Relaxed point defects in Pt7Lu (Fm-3m)

Each is one defect in a periodic cell, named by the atoms that it adds and removes. Nearby atoms may have rearranged, and its site needn't be the most stable one. Unless it was free, the lattice is the bulk crystal's, which may come from another functional.

One Pt vacancy (Lu6Pt41), relaxed in r2SCAN:
47
Lattice="7.9948 3.9974 -3.9974 3.9974 -7.9948 -3.9974 -7.9948 3.9974 -3.9974" pbc="T T T"
Pt 3.998 -1.973 -10.006
Pt 1.984 0.039 -10.008
Pt 1.987 3.96 -9.974
Lu 3.999 0.12 -8.114
Lu 0.031 -3.999 -7.991
Pt 3.997 -3.995 -7.993
Lu 7.964 -3.994 -7.997
Pt -1.984 -2.013 -7.956
Pt 2.028 -1.972 -8.008
Pt 5.966 -1.975 -8.012
Pt 9.982 -2.018 -7.957
Pt 0 0 -7.995
Pt -2.028 1.972 -7.982
Pt 1.984 2.013 -8.034
Lu -0.031 3.999 -7.998
Pt -3.997 -3.936 -7.933
Pt 3.997 -6.009 -5.971
Pt -1.987 -3.96 -6.016
Pt 2.029 -4.015 -5.973
Pt 5.967 -4.011 -5.969
Pt 0.037 -2.002 -5.992
Pt 3.997 -1.999 -5.996
Pt 7.958 -1.995 -6
Pt -1.984 -0.039 -5.982
Pt 2.028 0.013 -6.023
Pt 5.966 0.017 -6.02
Pt -3.998 1.973 -5.984
Pt 0 2.014 -5.981
Pt 3.998 2.011 -6.022
Pt -1.999 3.997 -5.996
Pt 2.005 4.002 -6.024
Pt -3.997 -0.062 -4.059
Pt 0 -3.997 -3.997
Pt -1.987 -1.979 -4.035
Pt 2.029 -2.022 -3.98
Lu 0.031 -0.004 -3.995
Pt 3.997 -0.002 -3.999
Pt -5.996 1.999 -3.997
Pt -2.005 1.97 -3.993
Pt 1.999 1.999 -3.997
Pt 6.002 2.027 -4.002
Lu 3.996 -4.117 -3.878
Pt 0 -1.991 -1.991
Pt -1.999 0 -1.999
Pt 1.993 -0.004 -1.97
Pt -3.997 1.991 -2.006
Pt 3.997 1.983 -2.014
